Relaxed structures from a DFT study of gaseous SiHFI2; name: fluorodiiodosilane

They can include metastable forms and fragments. An ion may have rearranged or come apart. Learned potentials proposed many of the starting structures.

The neutral form of SiHFI2 (1 F, 1 H, 2 I and 1 Si atoms, singlet), relaxed in ωB97X-D3(BJ):
5
pbc="F F F"
Si -0.18 -0.054 -0.024
H -0.929 -1.311 -0.144
F -1.209 1.157 -0.132
I 0.909 0.066 2.106
I 1.409 0.142 -1.805

The cation of SiHFI2 (1 F, 1 H, 2 I and 1 Si atoms, charge +1, doublet), relaxed in ωB97X-D3(BJ):
5
pbc="F F F"
Si -0.395 -0.03 -0.048
H -1.236 -1.217 -0.174
F -1.187 1.317 -0.114
I 1.218 -0.067 1.76
I 1.6 -0.003 -1.425

The anion of SiHFI2 (1 F, 1 H, 2 I and 1 Si atoms, charge -1, doublet), relaxed in ωB97X-D3(BJ):
5
pbc="F F F"
Si 0.168 -0.002 0.025
H -0.651 -1.248 -0.084
F -0.916 1.204 -0.148
I 0.319 0.049 2.682
I 1.08 -0.004 -2.475
